Relaxed structures from a DFT study of acetylacetone (enol) adsorbed on bare RuAl(110)

They can include metastable forms and reference structures, such as a clean host or a free molecule. Learned potentials proposed many of the starting structures, and made any amorphous part.

A slab (Al32C5H8O2Ru32), relaxed in r2SCAN+rVV10 with the first 32 atoms held:
79
Lattice="11.9071 0 0 -5.9535 8.4196 0 0 0 27" pbc="T T F"
Al 1.488 0 5
Al 4.465 0 5
Al 7.442 0 5
Al 10.419 0 5
Ru 0 2.105 5
Ru 2.977 2.105 5
Ru 5.954 2.105 5
Ru 8.93 2.105 5
Al -1.488 4.21 5
Al 1.488 4.21 5
Al 4.465 4.21 5
Al 7.442 4.21 5
Ru -2.977 6.315 5
Ru 0 6.315 5
Ru 2.977 6.315 5
Ru 5.954 6.315 5
Ru 0 0 7.105
Ru 2.977 0 7.105
Ru 5.954 0 7.105
Ru 8.93 0 7.105
Al -1.488 2.105 7.105
Al 1.488 2.105 7.105
Al 4.465 2.105 7.105
Al 7.442 2.105 7.105
Ru -2.977 4.21 7.105
Ru 0 4.21 7.105
Ru 2.977 4.21 7.105
Ru 5.954 4.21 7.105
Al -4.465 6.315 7.105
Al -1.488 6.315 7.105
Al 1.488 6.315 7.105
Al 4.465 6.315 7.105
Ru -0.004 2.101 9.172
Ru 2.981 2.113 9.171
Ru 5.958 2.119 9.185
Ru 8.931 2.109 9.178
Al -1.483 4.213 9.213
Al 1.476 4.203 9.197
Al 4.477 4.212 9.238
Al 7.43 4.215 9.213
Ru -2.97 6.309 9.179
Ru 0.008 6.313 9.212
Ru 5.946 6.306 9.214
Al -4.459 8.415 9.182
Al -1.49 8.416 9.175
Al 1.484 8.417 9.173
Al 4.469 8.414 9.161
Ru 2.971 6.297 9.27
Ru 8.953 0.115 11.221
Al 1.493 2.061 11.223
Al 4.481 2.061 11.237
Al -4.457 6.341 11.234
Ru -0.016 0.074 11.255
Al 7.419 2.106 11.267
Al -1.482 2.192 11.283
Ru 0.028 4.213 11.3
Ru 8.9 4.222 11.271
Al -1.487 6.282 11.301
Al 4.506 6.383 11.3
Ru -2.963 8.4 11.271
Ru -0.009 8.413 11.251
Ru 2.936 4.085 11.408
Al 1.512 6.367 11.395
Ru 5.96 4.191 11.515
H 6.841 4.152 13.104
O 4.547 6.357 13.155
C 2.19 4.753 13.319
C 4.723 4.986 13.285
H 0.05 4.238 13.386
O 2.018 6.196 13.357
H 2.964 6.537 13.441
C 3.504 4.222 13.492
C 5.994 4.517 13.875
H 3.598 3.262 13.989
C 1.003 4.11 13.966
H 1.161 3.044 14.116
H 6.521 5.331 14.369
H 5.873 3.65 14.522
H 0.79 4.593 14.926

A slab (Al32C5H8O2Ru32), relaxed in r2SCAN+rVV10 with the first 32 atoms held:
79
Lattice="11.9071 0 0 -5.9535 8.4196 0 0 0 27" pbc="T T F"
Al 1.488 0 5
Al 4.465 0 5
Al 7.442 0 5
Al 10.419 0 5
Ru 0 2.105 5
Ru 2.977 2.105 5
Ru 5.954 2.105 5
Ru 8.93 2.105 5
Al -1.488 4.21 5
Al 1.488 4.21 5
Al 4.465 4.21 5
Al 7.442 4.21 5
Ru -2.977 6.315 5
Ru 0 6.315 5
Ru 2.977 6.315 5
Ru 5.954 6.315 5
Ru 0 0 7.105
Ru 2.977 0 7.105
Ru 5.954 0 7.105
Ru 8.93 0 7.105
Al -1.488 2.105 7.105
Al 1.488 2.105 7.105
Al 4.465 2.105 7.105
Al 7.442 2.105 7.105
Ru -2.977 4.21 7.105
Ru 0 4.21 7.105
Ru 2.977 4.21 7.105
Ru 5.954 4.21 7.105
Al -4.465 6.315 7.105
Al -1.488 6.315 7.105
Al 1.488 6.315 7.105
Al 4.465 6.315 7.105
Al 1.48 0.001 9.182
Al 10.418 -0.001 9.185
Ru -0.009 2.107 9.18
Ru 2.98 2.11 9.217
Ru 5.943 2.107 9.217
Ru 8.939 2.107 9.181
Al -1.479 4.211 9.192
Al 1.494 4.216 9.193
Al 7.436 4.214 9.183
Ru -2.974 6.313 9.184
Ru 0.002 6.314 9.187
Ru 2.976 6.3 9.198
Ru 5.962 6.311 9.184
Al -1.48 8.411 9.183
Al 1.484 8.415 9.193
Al 4.468 4.218 9.29
Al 1.481 2.062 11.239
Al 7.439 2.116 11.238
Al 1.475 6.34 11.244
Al 4.467 6.353 11.216
Ru -2.971 8.345 11.249
Ru -0.005 0.009 11.285
Ru 8.925 0.035 11.273
Al -1.482 2.118 11.299
Al 4.457 2.094 11.257
Ru 0.037 4.183 11.278
Ru 8.924 4.193 11.262
Al -1.478 6.235 11.279
Al 7.431 6.305 11.266
Ru -0.042 8.365 11.302
Ru 5.995 4.237 11.462
Ru 2.961 4.291 11.519
O 4.897 1.896 13.035
C 5.799 2.941 13.316
C 5.25 4.249 13.493
C 3.812 4.556 13.457
H 3.496 2.644 13.57
O 2.932 3.467 13.627
H 7.43 1.613 13.835
H 3.906 6.629 14.036
H 5.854 4.948 14.067
C 6.919 2.5 14.222
H 2.299 5.902 14.187
C 3.366 5.719 14.307
H 7.654 3.294 14.357
H 6.493 2.23 15.195
H 3.569 5.492 15.361

A slab (Al32C5H8O2Ru32), relaxed in r2SCAN+rVV10 with the first 32 atoms held:
79
Lattice="11.9071 0 0 -5.9535 8.4196 0 0 0 27" pbc="T T F"
Al 1.488 0 5
Al 4.465 0 5
Al 7.442 0 5
Al 10.419 0 5
Ru 0 2.105 5
Ru 2.977 2.105 5
Ru 5.954 2.105 5
Ru 8.93 2.105 5
Al -1.488 4.21 5
Al 1.488 4.21 5
Al 4.465 4.21 5
Al 7.442 4.21 5
Ru -2.977 6.315 5
Ru 0 6.315 5
Ru 2.977 6.315 5
Ru 5.954 6.315 5
Ru 0 0 7.105
Ru 2.977 0 7.105
Ru 5.954 0 7.105
Ru 8.93 0 7.105
Al -1.488 2.105 7.105
Al 1.488 2.105 7.105
Al 4.465 2.105 7.105
Al 7.442 2.105 7.105
Ru -2.977 4.21 7.105
Ru 0 4.21 7.105
Ru 2.977 4.21 7.105
Ru 5.954 4.21 7.105
Al -4.465 6.315 7.105
Al -1.488 6.315 7.105
Al 1.488 6.315 7.105
Al 4.465 6.315 7.105
Al 1.481 0.006 9.174
Al 4.468 0.004 9.17
Al 7.451 0.002 9.182
Ru -0.011 2.107 9.188
Ru 2.983 2.113 9.242
Ru 5.943 2.112 9.213
Ru 8.939 2.108 9.184
Al -1.495 4.213 9.194
Al 1.475 4.216 9.164
Al 4.488 4.218 9.237
Al 7.445 4.215 9.197
Ru -2.972 6.319 9.193
Ru -0.005 6.319 9.185
Ru 2.973 6.303 9.202
Ru 5.961 6.309 9.188
Al 4.46 8.418 9.193
Al 7.432 2.102 11.236
Al 4.479 6.367 11.238
Ru -2.963 8.308 11.248
Ru 0.022 0.008 11.283
Ru 8.905 0.015 11.292
Al 4.478 2.025 11.337
Al 1.494 2.062 11.282
Al 10.413 2.084 11.311
Ru 0.026 4.152 11.258
Ru 8.934 4.184 11.291
Ru 3.001 4.275 11.334
Al -1.46 6.225 11.293
Al 1.484 6.294 11.268
Al 7.423 6.274 11.266
Ru -0.01 8.36 11.27
Ru 5.964 4.21 11.474
O 3.349 2.665 12.753
C 3.608 3.881 13.332
C 5.021 4.276 13.45
C 6.128 3.386 13.575
H 6.568 1.489 13.734
O 5.775 2.042 13.822
H 5.147 5.252 13.91
H 8.231 3.274 14.071
H 1.628 4.048 14.138
H 7.524 4.882 14.245
C 7.331 3.818 14.375
C 2.657 4.268 14.426
H 2.741 5.332 14.647
H 2.901 3.704 15.334
H 7.154 3.612 15.438

A slab (Al32C5H8O2Ru32), relaxed in rev-vdW-DF2 with the first 32 atoms held:
79
Lattice="11.9714 0 0 -5.9857 8.465 0 0 0 27.1458" pbc="T T F"
Al 1.496 0 5.027
Al 4.489 0 5.027
Al 7.482 0 5.027
Al 10.475 0 5.027
Ru 0 2.116 5.027
Ru 2.993 2.116 5.027
Ru 5.986 2.116 5.027
Ru 8.978 2.116 5.027
Al -1.496 4.233 5.027
Al 1.496 4.233 5.027
Al 4.489 4.233 5.027
Al 7.482 4.233 5.027
Ru -2.993 6.349 5.027
Ru 0 6.349 5.027
Ru 2.993 6.349 5.027
Ru 5.986 6.349 5.027
Ru 0 0 7.143
Ru 2.993 0 7.143
Ru 5.986 0 7.143
Ru 8.978 0 7.143
Al -1.496 2.116 7.143
Al 1.496 2.116 7.143
Al 4.489 2.116 7.143
Al 7.482 2.116 7.143
Ru -2.993 4.233 7.143
Ru 0 4.233 7.143
Ru 2.993 4.233 7.143
Ru 5.986 4.233 7.143
Al -4.489 6.349 7.143
Al -1.496 6.349 7.143
Al 1.496 6.349 7.143
Al 4.489 6.349 7.143
Ru -0.005 2.112 9.22
Ru 2.997 2.126 9.218
Ru 5.99 2.132 9.235
Ru 8.978 2.122 9.225
Al 1.489 4.225 9.238
Ru -2.987 6.343 9.228
Al -4.481 8.461 9.223
Al -1.498 8.462 9.217
Al 1.492 8.459 9.216
Al 4.491 8.458 9.201
Al -1.493 4.235 9.252
Al 4.503 4.235 9.291
Al 7.465 4.239 9.255
Ru 0.006 6.345 9.262
Ru 2.987 6.327 9.325
Ru 5.977 6.339 9.266
Ru -0.014 0.083 11.291
Ru 9.002 0.114 11.263
Al 1.502 2.076 11.304
Al 4.506 2.069 11.315
Al 7.457 2.111 11.346
Ru 0.024 4.249 11.332
Ru 8.944 4.248 11.312
Al -4.489 6.383 11.316
Ru -2.98 8.447 11.313
Ru -0.01 8.451 11.294
Al -1.493 2.206 11.368
Al -1.498 6.321 11.389
Al 4.533 6.433 11.385
Ru 2.948 4.105 11.455
Al 1.529 6.406 11.49
Ru 5.992 4.213 11.574
H 6.903 4.139 13.172
O 4.598 6.349 13.252
C 2.236 4.737 13.407
C 4.781 4.967 13.357
H 0.097 4.219 13.469
C 3.555 4.196 13.545
O 2.065 6.184 13.464
H 3.028 6.527 13.541
H 3.651 3.222 14.034
C 6.052 4.492 13.953
C 1.051 4.083 14.057
H 1.209 3.005 14.19
H 6.58 5.308 14.465
H 5.932 3.61 14.595
H 0.844 4.554 15.034

A slab (Al32C5H8O2Ru32), relaxed in vdW-DF2 with the first 32 atoms held:
79
Lattice="12.2309 0 0 -6.1155 8.6486 0 0 0 27.7344" pbc="T T F"
Al 1.528 0 5.136
Al 4.586 0 5.136
Al 7.644 0 5.136
Al 10.702 0 5.136
Ru 0 2.162 5.136
Ru 3.058 2.162 5.136
Ru 6.116 2.162 5.136
Ru 9.173 2.162 5.136
Al -1.529 4.324 5.136
Al 1.529 4.324 5.136
Al 4.586 4.324 5.136
Al 7.644 4.324 5.136
Ru -3.058 6.487 5.136
Ru 0 6.487 5.136
Ru 3.058 6.487 5.136
Ru 6.116 6.487 5.136
Ru 0 0 7.298
Ru 3.058 0 7.298
Ru 6.116 0 7.298
Ru 9.173 0 7.298
Al -1.528 2.162 7.298
Al 1.529 2.162 7.298
Al 4.586 2.162 7.298
Al 7.644 2.162 7.298
Ru -3.058 4.324 7.298
Ru 0 4.324 7.298
Ru 3.058 4.324 7.298
Ru 6.116 4.324 7.298
Al -4.586 6.487 7.298
Al -1.528 6.487 7.298
Al 1.529 6.487 7.298
Al 4.586 6.487 7.298
Ru 0.001 2.166 9.417
Ru 3.062 2.168 9.434
Ru 6.117 2.164 9.413
Ru 9.169 2.162 9.423
Al -1.537 4.324 9.436
Al 4.559 4.324 9.425
Al 7.65 4.327 9.434
Ru -3.055 6.486 9.426
Al -4.583 8.641 9.415
Al -1.526 8.64 9.426
Al 1.515 8.639 9.406
Al 4.595 8.646 9.413
Al 1.562 4.32 9.466
Ru 0.01 6.473 9.451
Ru 6.102 6.481 9.462
Ru 3.066 6.476 9.555
Ru 0.017 0.059 11.54
Ru 9.153 0.126 11.516
Ru -0.003 4.318 11.538
Ru 6.053 4.314 11.51
Ru 6.126 0.016 11.553
Al 1.551 2.139 11.559
Al 4.584 2.092 11.574
Al -1.527 2.209 11.6
Al 7.604 2.225 11.614
Ru -3.07 4.345 11.578
Al -1.521 6.484 11.611
Al 7.637 6.475 11.587
Ru -3.068 8.616 11.564
Al 1.523 6.535 11.711
Al 4.595 6.609 11.764
Ru 3.055 4.191 11.891
O 1.854 6.299 13.746
O 4.609 6.594 13.718
C 2.208 4.816 13.78
H 0.112 4.247 13.995
H 2.666 6.806 13.981
C 3.563 4.502 14.224
C 4.643 5.396 14.297
C 1.069 4.136 14.527
H 1.268 3.071 14.646
H 6.775 5.31 14.584
H 3.68 3.559 14.747
C 5.86 5.091 15.138
H 5.876 4.054 15.475
H 0.943 4.594 15.516
H 5.849 5.749 16.013
